Relaxed structures: amorphous SiO2/HfO2 with an oxide layer of 75% Lu and 25% Ce

Each slab has the added oxide between SiO2 below and HfO2 above. Learned potentials melted, quenched and relaxed it. DFT then relaxed only its middle, for up to 12 steps.

A slab (Ce2Hf24Lu6O109Si24), relaxed in r2SCAN:
165
Lattice="10.5 0 0 0 10.5 0 0 0 29" pbc="T T F"
O 4.412 6.795 5.239
O 7.144 5.593 5.34
O 6.762 8.245 5.379
O 9.366 8.758 5.387
O 7.743 0.365 5.573
O 1.712 7.989 5.569
O 9.973 4.476 5.822
O 1.966 5.513 5.775
Si 6.051 6.814 5.754
Si 2.872 6.86 5.96
Si 7.913 9.271 5.968
O 7.751 3.126 6.118
Si 8.308 4.665 6.144
O 5.55 1.588 6.249
Si 0.274 8.526 6.207
Si 7.18 1.645 6.448
Si 0.908 4.649 6.681
O 0.64 10.018 6.698
O 3.124 0.401 6.8
O 1.903 3.441 7.204
Si 4.538 0.977 7.367
O 5.881 6.712 7.366
O 10.245 7.582 7.407
O 8.402 5.485 7.541
O 3.268 7.054 7.537
O 7.734 9.245 7.616
Si 1.796 0.036 7.669
O 4.245 4.676 7.742
O 7.498 1.3 8.026
O 0.429 5.288 8.114
Si 4.544 6.226 8.124
Si 3.195 3.532 8.216
Si 9.655 6.299 8.192
O 5.365 10.351 8.217
O 4.045 2.17 8.325
O 1.057 1.199 8.564
Si 6.973 10.341 8.575
O 2.264 9.379 8.715
O 4.33 7.033 9.542
O 9.312 6.747 9.675
Si 3.219 8.346 9.713
O 2.795 3.716 9.806
O 7.372 10.243 10.079
Si 0.724 0.94 10.19
O 1.928 7.725 10.535
O 0.43 9.901 10.534
O 4.045 9.35 10.628
O 2.141 1.354 10.928
O 10.018 1.688 11.029
Si 2.874 2.815 11.168
Si 9.669 6.506 11.223
O 0.368 5.426 11.343
Si 1.032 8.715 11.454
O 6.829 8.342 11.644
Si 7.068 9.937 11.624
O 4.206 2.367 11.921
O 3.15 5.789 11.935
O 8.264 6.067 11.89
O 10.213 7.868 11.935
Lu 3.84 0.091 12.228
O 5.966 0.369 12.27
O 1.917 3.56 12.285
Si 1.663 5.201 12.276
O 8.505 10.28 12.362
Si 9.291 1.285 12.476
O 5.709 6.127 12.545
Si 7.058 6.989 12.468
O 1.908 9.315 12.68
O 8.216 2.357 13.015
Si 4.203 6.025 13.171
O 10.225 0.886 13.742
Ce 5.984 2.509 13.804
O 1.428 5.525 13.811
O 7.594 7.526 13.905
O 3.784 7.267 14.121
O 4.222 4.732 14.173
O 4.074 9.895 14.253
Lu 9.211 9.417 14.422
Lu 2.403 3.546 14.677
O 0.356 8.231 14.704
Hf 2.34 8.796 14.726
O 6.292 0.936 15.023
O 3.963 2.13 15.023
O 0.284 3.547 15.179
O 7.154 3.544 15.306
Si 7.701 6.837 15.428
Ce 9.181 2.41 15.532
O 8.868 5.763 15.518
Lu 0.432 6.135 15.59
O 6.323 6.213 15.923
Hf 4.525 0.45 15.965
O 8.823 0.248 16.075
O 8.181 8.248 16.086
O 2.437 10.289 16.079
Lu 4.108 6.222 16.171
O 2.206 7.416 16.265
O 2.346 4.724 16.437
Hf 6.83 4.264 17.222
O 5.83 9.66 17.356
Hf 7.779 9.666 17.451
O 5.917 2.564 17.681
O 8.537 3.034 17.653
O 4.962 5.015 17.67
O 0.537 2.365 17.751
O 0.3 6.072 17.811
O 0.572 9.26 17.86
Lu 1.861 0.577 18.05
O 3.967 0.75 17.971
O 4.041 7.548 18.003
Hf 1.619 4.219 18.274
Hf 1.935 7.685 18.299
O 7.815 5.435 18.581
O 8.539 8.2 18.79
O 8.616 0.429 18.861
O 2.871 2.907 18.958
Hf 4.781 2.337 19.247
Hf 9.621 2.283 19.179
O 2.603 5.806 19.159
O 2.713 9.33 19.236
Hf 4.686 9.391 19.186
Hf 9.424 6.157 19.306
Hf 4.627 5.966 19.411
Hf 9.959 9.448 19.493
O 0.009 4.202 19.708
O 0.46 0.754 19.877
O 0.435 7.637 19.928
O 5.605 7.695 19.948
O 5.586 0.592 19.952
O 5.51 4.167 19.975
O 9.633 2.425 21.542
O 9.632 5.924 21.542
O 9.632 9.425 21.542
O 4.38 2.427 21.566
O 4.379 5.926 21.565
O 4.378 9.425 21.566
O 6.907 2.428 21.75
O 1.66 5.921 21.749
O 1.661 2.419 21.752
O 6.906 5.926 21.75
O 1.661 9.421 21.752
O 6.904 9.427 21.752
Hf 0.547 0.67 22.03
Hf 5.791 0.677 22.047
Hf 0.547 4.17 22.027
Hf 5.791 4.176 22.048
Hf 0.546 7.671 22.027
Hf 5.791 7.675 22.048
Hf 3.127 2.42 23.149
Hf 8.384 2.425 23.13
Hf 3.126 5.92 23.147
Hf 8.384 5.924 23.13
Hf 3.127 9.42 23.149
Hf 8.383 9.425 23.13
O 4.422 0.674 23.522
O 9.674 0.675 23.498
O 4.422 4.174 23.523
O 9.677 4.172 23.498
O 4.422 7.671 23.523
O 9.676 7.675 23.497
O 1.978 0.67 23.57
O 7.236 0.678 23.565
O 1.979 4.17 23.565
O 7.237 4.177 23.566
O 1.979 7.67 23.566
O 7.237 7.675 23.564

A slab (Ce2Hf24Lu6O109Si24), relaxed in r2SCAN:
165
Lattice="10.5 0 0 0 10.5 0 0 0 29" pbc="T T F"
O 4.008 6.889 5.171
O 0.987 2.714 5.309
O 1.86 5.415 5.297
O 1.375 8.033 5.355
O 0.278 0.039 5.502
O 5.607 4.732 5.541
O 6.736 7.254 5.556
O 9.162 8.438 5.709
Si 2.464 6.873 5.768
O 5.872 1.86 5.892
Si 0.933 4.253 5.931
Si 5.41 6.345 5.865
O 9.908 4.815 6.036
Si 0.179 8.973 6.008
Si 1.073 1.298 6.161
O 6.916 9.828 6.155
Si 7.649 8.38 6.347
O 2.594 0.757 6.382
Si 6.163 3.413 6.359
O 7.766 3.491 6.377
Si 6.219 0.589 6.889
Si 8.824 4.387 7.177
O 2.664 7.051 7.388
O 1.383 4.031 7.46
O 5.21 6.527 7.464
O 4.829 0.07 7.585
O 0.377 8.959 7.606
O 0.527 1.597 7.691
Si 3.307 0.58 7.837
O 5.564 3.476 7.859
O 8.032 5.595 7.857
O 7.292 1.156 8.001
O 7.77 8.082 7.957
Si 3.836 6.4 8.315
Si 0.557 3.048 8.439
O 9.531 3.603 8.417
O 3.46 4.846 8.438
O 3.392 2.081 8.459
Si 4.21 3.451 8.723
O 2.446 10.055 8.799
Si 7.89 6.808 8.934
Si 1.067 9.278 9.007
Si 7.552 1.061 9.633
O 4.057 7.047 9.747
O 9.261 6.86 9.797
O 1.219 7.879 9.825
O 0.166 10.225 9.896
O 0.767 2.849 10.001
O 6.669 6.697 9.981
O 8.254 10.171 10.02
O 8.564 2.201 10.271
O 6.136 1.294 10.433
O 4.516 3.362 10.368
Si 10.477 7.351 10.722
Si 5.311 7.098 10.819
Si 9.989 2.495 10.98
Si 9.551 10.134 11.103
Si 4.99 2.043 11.284
O 5.306 8.563 11.443
O 0.53 6.135 11.609
O 3.728 1.102 11.68
O 9.992 8.583 11.703
O 10.463 1.151 11.772
O 9.897 3.739 12.03
O 5.019 6.045 12.004
O 2.002 3.893 12.076
Si 0.657 4.728 12.376
O 8.559 10.42 12.379
Lu 3.978 4.417 12.632
O 5.375 2.76 12.724
Lu 4.152 9.713 12.665
O 1.891 9.913 13.136
Ce 1.744 1.429 13.402
O 6.116 10.388 13.469
Si 7.731 0.059 13.68
O 0.661 5.119 13.95
O 7.825 1.504 14.415
O 3.007 3.982 14.536
Ce 0.13 8.932 14.513
O 0.022 0.659 14.611
O 3.608 0.959 14.641
O 4.136 8.669 14.573
O 8.226 9.324 14.657
Lu 5.694 1.846 14.805
Lu 6.221 8.515 14.964
Si 1.573 4.447 15.135
O 0.694 3.135 15.664
O 0.148 7.336 15.659
Lu 9.341 1.849 15.889
O 6.248 6.8 16.037
Hf 3.577 9.962 16.028
O 1.596 9.577 16.13
O 5.742 10.375 16.115
O 6.444 3.253 16.173
O 1.675 5.352 16.465
O 8.044 0.961 17.462
O 2.936 0.674 17.591
Hf 0.59 6.817 17.627
O 9.811 5.158 17.727
O 4.569 8.701 17.666
O 0.041 1.522 17.822
O 4.629 5.083 17.824
O 10.028 8.743 17.805
Lu 0.914 3.656 17.918
Hf 5.78 6.875 17.86
Hf 6.097 3.6 18.035
O 5.336 1.677 18.144
Hf 6.367 10.397 18.129
Hf 1.104 10.189 18.158
O 1.938 8.216 18.438
O 7.137 8.389 18.355
O 7.062 5.524 18.665
O 1.715 5.609 18.948
O 2.572 3.126 19.055
O 7.769 3.152 19.104
Hf 8.978 1.517 19.282
Hf 3.7 1.51 19.363
Hf 8.821 4.961 19.419
Hf 8.84 8.737 19.403
Hf 3.483 4.959 19.463
Hf 3.554 8.729 19.471
O 7.685 10.482 19.728
O 10.168 3.353 19.839
O 4.546 6.884 19.809
O 9.753 6.874 19.769
O 4.97 10.254 19.833
O 10.217 10.311 19.843
O 2.358 10.401 19.808
O 4.909 3.397 19.934
O 3.702 1.587 21.543
O 8.953 1.59 21.531
O 3.702 5.086 21.543
O 8.956 5.092 21.528
O 3.699 8.594 21.543
O 8.952 8.601 21.529
O 0.984 1.591 21.734
O 6.23 1.588 21.737
O 0.985 5.088 21.73
O 6.23 5.091 21.729
O 0.982 8.593 21.736
O 6.228 8.591 21.73
Hf 5.117 3.339 22.023
Hf 10.37 3.339 22.014
Hf 5.116 6.84 22.023
Hf 10.371 6.84 22.012
Hf 5.114 10.34 22.026
Hf 10.368 10.343 22.016
Hf 2.454 1.588 23.129
Hf 7.708 1.589 23.119
Hf 2.453 5.086 23.127
Hf 7.707 5.091 23.113
Hf 2.452 8.59 23.129
Hf 7.705 8.591 23.115
O 3.75 3.336 23.499
O 6.561 3.344 23.544
O 9.001 3.342 23.485
O 1.309 6.837 23.545
O 3.751 6.838 23.499
O 6.562 6.842 23.543
O 9.003 6.843 23.482
O 1.306 10.341 23.55
O 3.75 10.339 23.504
O 6.56 10.338 23.548
O 9.002 10.343 23.492
O 1.306 3.34 23.55

A slab (Ce2Hf24Lu6O109Si24), relaxed in r2SCAN:
165
Lattice="10.5 0 0 0 10.5 0 0 0 29" pbc="T T F"
O 7.545 0.778 5.14
O 10.329 0.141 5.256
O 1.851 8.677 5.368
O 4.796 1.503 5.484
O 2.276 0.732 5.634
O 2.401 5.958 5.586
O 6.737 3.185 5.652
Si 8.825 0.057 5.869
Si 6.364 1.635 5.897
O 4.416 7.71 5.869
O 8.548 8.969 5.864
Si 2.773 7.508 6.021
Si 1.202 10.078 5.962
O 2.776 3.269 6.144
O 6.147 5.694 6.064
Si 3.366 1.736 6.251
O 0.393 4.509 6.6
Si 2.027 4.667 6.554
Si 6.69 4.343 6.765
O 9.346 6.672 6.805
Si 5.548 6.995 6.826
Si 8.456 7.984 7.13
O 8.212 4.478 7.307
O 6.854 7.806 7.338
O 8.913 0.657 7.401
Si 9.656 5.201 7.416
O 6.475 1.238 7.479
O 2.497 7.604 7.621
O 0.888 9.844 7.552
O 3.584 1.217 7.767
O 5.593 3.934 7.907
O 2.55 5.073 8.042
O 4.798 6.534 8.186
O 9.142 8.653 8.434
Si 7.773 1.135 8.463
Si 3.217 6.475 8.532
Si 0.05 9.358 8.854
O 10.115 5.268 8.963
O 8.38 2.417 9.205
Si 3.582 1.67 9.279
O 7.391 0.045 9.642
Si 5.559 3.712 9.552
O 10.362 0.227 9.682
O 5.061 2.166 9.667
O 2.515 2.866 9.789
O 1.014 8.512 9.795
O 2.777 6.745 10.086
O 4.512 4.67 10.347
O 6.846 3.829 10.536
O 3.065 0.701 10.554
Si 8.169 2.9 10.742
Lu 0.523 4.577 10.687
Si 1.543 7.463 10.914
Si 7.801 10.421 11.209
Si 2.592 2.17 11.323
O 0.33 6.534 11.401
Lu 0.969 10.384 11.383
O 9.324 3.682 11.481
O 9.161 9.574 11.604
O 7.984 1.519 11.677
O 1.158 1.996 11.913
Si 3.964 4.411 11.873
O 3.835 2.779 12.129
O 2.442 4.922 12.107
O 1.806 8.476 12.148
O 6.63 9.778 12.157
O 4.849 5.032 13.048
Ce 9.926 8.4 13.356
O 7.52 7.645 13.565
O 0.456 10.418 13.563
Si 6.973 9.208 13.673
Ce 9.322 1.672 13.982
Lu 2.72 5.78 14.18
O 0.771 6.711 14.222
O 8.289 10.022 14.16
Lu 6.258 6.006 14.251
O 0.213 3.075 14.38
O 4.45 7.025 14.724
O 5.747 9.287 14.707
O 7.823 2.84 14.945
O 0.116 8.758 15.5
O 2.275 4.467 15.64
Si 4.626 8.431 15.588
O 3.288 9.296 15.617
Lu 1.493 10.382 15.558
Si 0.562 7.225 15.764
O 6.87 5.017 15.96
O 9.988 1.216 16.168
Hf 0.862 3.296 16.245
O 2.242 1.701 16.346
Si 7.84 3.728 16.32
O 9.729 6.588 16.334
O 1.948 7.03 16.542
O 9.386 4.08 16.775
O 5.333 7.871 16.968
O 7.375 2.75 17.578
O 0.902 10.231 17.989
O 7.806 0.021 18.137
Hf 9.648 0.962 18.125
O 4.238 2.643 18.057
O 0.891 4.849 18.081
O 4.216 10.486 18.132
O 0.767 2.309 18.226
Hf 9.469 6 18.171
Lu 5.965 1.3 18.283
Hf 2.682 1.377 18.313
O 7.622 5.159 18.332
O 4.252 5.515 18.251
Hf 6.097 6.505 18.337
Hf 2.358 6.285 18.368
O 8.106 7.567 18.564
O 0.408 7.296 18.954
O 2.802 7.991 19.337
O 9.296 2.426 19.634
Hf 0.956 9.072 19.635
Hf 7.669 9.18 19.617
Hf 0.718 3.654 19.745
Hf 7.695 3.7 19.699
Hf 4.287 3.9 19.654
O 5.852 7.961 19.676
Hf 4.304 9.269 19.689
O 2.554 2.673 19.929
O 6.005 2.665 19.927
O 9.596 10.04 19.983
O 9.555 5.01 20.115
O 2.517 10.431 20.146
O 6.038 10.442 20.136
O 2.439 5.171 20.155
O 5.963 5.217 20.158
O 0.766 3.974 21.802
O 4.267 3.974 21.799
O 7.77 3.976 21.797
O 0.759 9.225 21.795
O 4.268 9.224 21.795
O 7.779 9.226 21.795
O 4.268 1.249 21.99
O 0.766 1.252 21.989
O 7.769 1.252 21.986
O 0.765 6.5 21.991
O 4.266 6.499 21.991
O 7.767 6.502 21.986
Hf 2.515 0.138 22.278
Hf 6.02 0.137 22.276
Hf 9.518 0.133 22.28
Hf 2.514 5.385 22.285
Hf 6.017 5.385 22.281
Hf 9.515 5.383 22.282
Hf 0.766 2.718 23.384
Hf 4.268 2.721 23.381
Hf 7.769 2.719 23.38
Hf 0.764 7.972 23.379
Hf 4.267 7.971 23.378
Hf 7.769 7.971 23.377
O 2.513 9.264 23.746
O 6.02 9.264 23.746
O 2.517 1.572 23.805
O 6.019 1.572 23.804
O 9.517 1.568 23.807
O 2.517 4.014 23.757
O 6.019 4.013 23.752
O 9.513 4.011 23.756
O 2.515 6.825 23.806
O 6.017 6.823 23.805
O 9.514 6.82 23.807
O 9.518 9.263 23.757

A slab (Ce2Hf24Lu6O109Si24), relaxed in r2SCAN:
165
Lattice="10.5 0 0 0 10.5 0 0 0 29" pbc="T T F"
O 3.939 5.173 5.205
O 6.318 6.711 5.182
O 1.421 1.264 5.436
O 8.316 8.392 5.361
O 9.181 1.003 5.502
O 1.202 4.577 5.5
O 3.978 0.631 5.637
O 0.269 9.429 5.637
O 8.992 4.563 5.699
O 10.44 6.802 5.708
O 5.67 9.144 5.669
O 6.534 1.057 5.861
Si 5.37 5.598 5.874
Si 6.825 8.054 5.943
Si 0.126 0.5 6.02
O 6.305 4.277 6.03
Si 2.709 4.539 6.093
Si 9.786 8.22 6.067
Si 10.389 5.257 6.181
Si 5.329 0.082 6.311
Si 2.78 1.459 6.305
O 3.137 3.019 6.39
Si 7.97 1.132 6.584
Si 7.769 4.099 6.689
O 8.038 2.604 7.219
O 4.993 6.322 7.274
O 2.613 5.385 7.477
O 0.086 0.824 7.632
O 7.034 8.044 7.572
O 9.595 8.329 7.682
O 8.042 10.459 7.696
O 2.591 0.856 7.806
O 10.423 5.112 7.816
O 5.168 0.045 7.934
O 7.86 4.992 8.038
Si 3.793 6.082 8.318
Si 8.206 8.943 8.261
O 3.033 7.502 8.632
Si 1.27 0.757 8.733
Si 9.235 4.966 8.908
O 1.418 9.738 9.414
Si 4.872 0.067 9.51
O 4.336 5.284 9.575
Si 2.615 8.592 9.737
O 8.271 8.716 9.847
O 9.035 3.738 9.919
O 9.296 6.283 9.873
O 4.056 1.373 9.955
O 1.417 1.8 9.985
O 3.997 9.34 10.053
O 6.306 10.449 10.217
O 6.234 3.672 10.461
Si 8.787 7.487 10.828
O 8.126 1.718 10.932
Si 2.894 1.954 10.914
Si 7.797 3.363 10.948
Si 4.799 4.406 10.859
O 2.155 7.799 11.043
O 3.485 3.444 11.169
Si 7.002 0.645 11.49
O 10.128 8.245 11.479
Ce 10.189 0.199 11.905
O 7.809 7.098 12.018
O 4.965 5.41 12.099
O 2.468 1.156 12.235
Si 1.065 7.863 12.229
O 8.027 10.107 12.263
O 5.96 1.365 12.418
O 7.979 3.911 12.417
O 1.038 6.476 12.967
O 1.234 9.268 13.056
O 0.074 1.092 13.513
Lu 7.045 8.575 13.645
Si 4.945 5.544 13.748
Lu 8.014 5.483 13.984
Lu 6.75 2.43 14.093
Hf 2.062 0.504 14.21
O 5.697 6.936 14.204
O 5.979 4.415 14.283
O 3.434 5.358 14.265
Hf 1.451 5.431 14.639
O 8.441 7.605 14.691
O 6.544 10.347 14.8
O 8.496 3.093 14.937
O 9.944 5.337 14.851
O 3.591 9.905 15.033
O 2.823 2.057 15.135
O 0.995 3.715 15.847
O 1.459 6.974 15.802
O 5.668 2.177 15.853
O 1.127 10.383 15.924
Hf 5.154 0.184 16.072
O 7.872 5.471 16.322
Lu 9.762 7.031 16.319
Si 2.274 2.913 16.408
Lu 2.438 8.678 16.463
Hf 9.129 3.802 16.584
O 3.37 3.917 17.038
Lu 6.556 6.955 17.042
O 5.365 8.946 17.131
O 8.393 8.26 17.349
O 9.515 1.832 17.544
Hf 5.338 3.319 17.476
O 1.832 1.897 17.621
O 10.165 5.29 17.628
Hf 0.418 0.423 17.816
O 4.458 1.43 17.826
O 5.184 5.408 17.797
O 0.543 8.768 17.803
O 7.337 3.2 17.918
O 3.167 8.666 18.423
O 1.933 6.447 19.142
O 6.74 7.565 19.129
O 7.012 10.254 19.134
Hf 3.664 5.282 19.178
Hf 8.385 8.656 19.227
Hf 5.115 8.868 19.212
Hf 3.125 1.684 19.34
Ce 8.075 1.721 19.321
O 1.709 0.126 19.365
Hf 0.433 5.002 19.404
O 2.059 3.836 19.459
Hf 1.462 8.419 19.52
O 4.55 3.403 19.622
O 9.579 10.452 19.627
O 9.609 3.499 19.886
O 4.382 7.022 19.937
O 9.941 7.237 19.856
O 4.33 0.097 19.963
O 0.673 1.766 21.499
O 5.924 1.767 21.501
O 0.674 5.276 21.497
O 5.924 5.272 21.5
O 0.675 8.773 21.498
O 5.924 8.773 21.5
O 3.396 1.776 21.694
O 8.646 1.777 21.694
O 3.397 5.276 21.695
O 8.645 5.276 21.693
O 3.396 8.775 21.693
O 8.648 8.774 21.694
Hf 4.512 0.025 21.983
Hf 9.762 0.026 21.982
Hf 4.511 3.526 21.987
Hf 9.759 3.527 21.983
Hf 4.511 7.027 21.984
Hf 9.762 7.026 21.981
Hf 1.926 1.773 23.083
Hf 7.176 1.773 23.085
Hf 1.925 5.275 23.083
Hf 7.176 5.275 23.085
Hf 1.926 8.774 23.083
Hf 7.178 8.774 23.084
O 0.632 0.025 23.455
O 3.073 0.025 23.507
O 5.884 0.026 23.456
O 8.324 0.024 23.507
O 0.633 3.527 23.453
O 3.074 3.525 23.511
O 5.883 3.525 23.458
O 8.324 3.526 23.51
O 0.632 7.027 23.455
O 3.074 7.025 23.508
O 5.883 7.029 23.456
O 8.325 7.023 23.509

A slab (Ce2Hf24Lu6O109Si24), relaxed in r2SCAN:
165
Lattice="10.5 0 0 0 10.5 0 0 0 29" pbc="T T F"
O 1.486 5.811 5.015
O 1.448 0.438 5.309
O 2.027 2.975 5.271
O 0.643 8.482 5.372
O 9.312 0.175 5.69
O 3.98 1.221 5.686
Si 1.259 4.335 5.729
O 10.128 4.132 5.768
O 6.756 0.891 5.852
Si 1.515 7.2 5.924
O 5.111 9.277 5.933
Si 0.287 9.986 5.931
Si 2.407 1.551 6.005
O 3.102 7.544 6.138
Si 5.26 0.381 6.257
Si 8.188 0.898 6.664
Si 4.492 8.036 6.816
O 7.865 5.227 6.945
O 8.543 2.497 6.991
Si 9.067 4.085 7.023
O 5.612 6.841 7.012
O 1.867 4.511 7.232
O 0.76 6.857 7.33
O 2.063 1.444 7.635
O 0.387 9.993 7.554
Si 6.961 6.324 7.81
O 5.217 0.581 7.858
O 8.077 10.421 8.009
Si 0.943 5.465 8.152
O 7.754 7.709 8.243
O 10.018 4.666 8.274
O 4.125 8.691 8.273
Si 0.948 0.635 8.555
Si 7.757 9.152 8.931
Si 4.861 9.972 8.966
O 6.81 5.441 9.191
O 10.332 1.664 9.313
O 1.571 5.934 9.542
O 6.298 9.452 9.571
O 1.506 10.38 9.845
O 8.972 8.914 9.95
O 4.017 10.472 10.196
O 8.552 3.516 10.342
Si 7.617 4.973 10.559
Si 9.56 2.225 10.678
O 2.641 8.22 10.724
Si 2.66 9.829 10.815
Si 1.691 6.901 10.851
O 8.418 6.356 11.007
Si 9.167 7.81 11.137
O 0.226 7.474 11.236
O 8.558 1.039 11.344
O 6.584 4.458 11.651
Lu 6.279 2.355 11.869
O 0.059 2.607 11.893
O 2.347 5.919 11.917
O 4.263 2.103 12.072
O 8.597 8.774 12.339
O 2.607 10.447 12.296
O 6.496 0.045 12.456
Si 8.117 10.353 12.483
Si 3.307 1.26 13.006
Si 0.608 2.941 13.415
O 0.845 4.524 13.512
Si 1.915 5.774 13.481
O 2.019 2.094 13.6
O 6.776 2.457 13.842
O 8.424 0.194 14.027
O 1.363 7.18 13.969
O 3.238 5.298 14.284
O 3.977 0.789 14.426
O 10.285 2.366 14.672
Ce 6.15 0.019 14.781
Lu 6.166 6.36 14.924
O 5.374 8.435 15.025
Si 6.894 3.405 15.134
O 7.989 4.666 15.085
O 5.478 4.179 15.319
O 0.288 10.082 15.585
Lu 2.104 1.048 15.779
Lu 0.798 7.914 15.824
O 10.086 6.188 15.947
Ce 9.311 0.927 16.081
Hf 3.579 4.774 16.151
O 7.368 2.439 16.317
O 2.531 3.082 16.415
Si 8.73 5.537 16.351
O 2.722 9.532 16.378
O 7.334 10.095 16.409
O 4.941 6.28 16.522
O 7.532 6.665 16.464
O 2.466 6.631 16.6
Hf 4.096 8.078 16.695
O 0.706 1.328 17.643
O 8.632 4.852 17.869
O 5.704 8.344 18.08
O 0.622 8.065 18.162
O 8.536 1.037 18.289
O 5.85 1.08 18.274
O 3.156 1.224 18.307
O 0.771 4.702 18.349
O 3.308 4.715 18.286
O 6.055 4.74 18.399
Hf 1.936 2.95 18.505
Lu 7.062 2.861 18.515
O 3.199 8.114 18.532
O 8.298 8.241 18.474
Lu 1.904 9.931 18.544
Hf 7.018 6.532 18.574
Hf 7.083 9.973 18.602
Hf 1.843 6.404 18.714
Hf 4.501 1.193 19.841
Hf 9.78 4.67 19.792
Hf 9.756 8.214 19.819
Hf 9.738 1.191 19.899
O 0.413 2.828 19.922
Hf 4.602 4.676 19.889
O 0.322 9.993 19.944
Hf 4.547 8.284 19.991
O 5.588 2.901 20.115
O 0.333 6.453 20.125
O 5.627 6.562 20.061
O 5.693 9.925 20.146
O 8.416 3.014 20.223
O 8.31 6.281 20.183
O 3.082 2.986 20.254
O 3.083 6.351 20.345
O 3.141 9.956 20.341
O 8.324 9.997 20.331
O 4.241 1.186 21.977
O 9.488 1.196 21.965
O 4.245 4.689 21.975
O 9.49 4.693 21.969
O 4.245 8.181 21.98
O 9.492 8.19 21.97
O 1.714 1.181 22.161
O 6.961 1.196 22.169
O 1.715 4.681 22.163
O 6.963 4.698 22.174
O 1.719 8.18 22.168
O 6.963 8.193 22.172
Hf 2.831 2.933 22.454
Hf 8.076 2.946 22.454
Hf 2.833 6.429 22.458
Hf 8.078 6.445 22.458
Hf 2.831 9.932 22.459
Hf 8.076 9.945 22.452
Hf 0.241 1.184 23.549
Hf 5.492 1.191 23.563
Hf 0.242 4.682 23.552
Hf 5.492 4.691 23.565
Hf 0.243 8.182 23.553
Hf 5.494 8.189 23.567
O 4.198 2.941 23.932
O 9.449 2.941 23.925
O 4.195 6.433 23.94
O 9.447 6.439 23.931
O 4.195 9.938 23.938
O 9.445 9.945 23.923
O 1.39 2.93 23.976
O 6.641 2.942 23.985
O 1.387 6.429 23.977
O 6.64 6.445 23.991
O 1.386 9.931 23.977
O 6.638 9.943 23.982
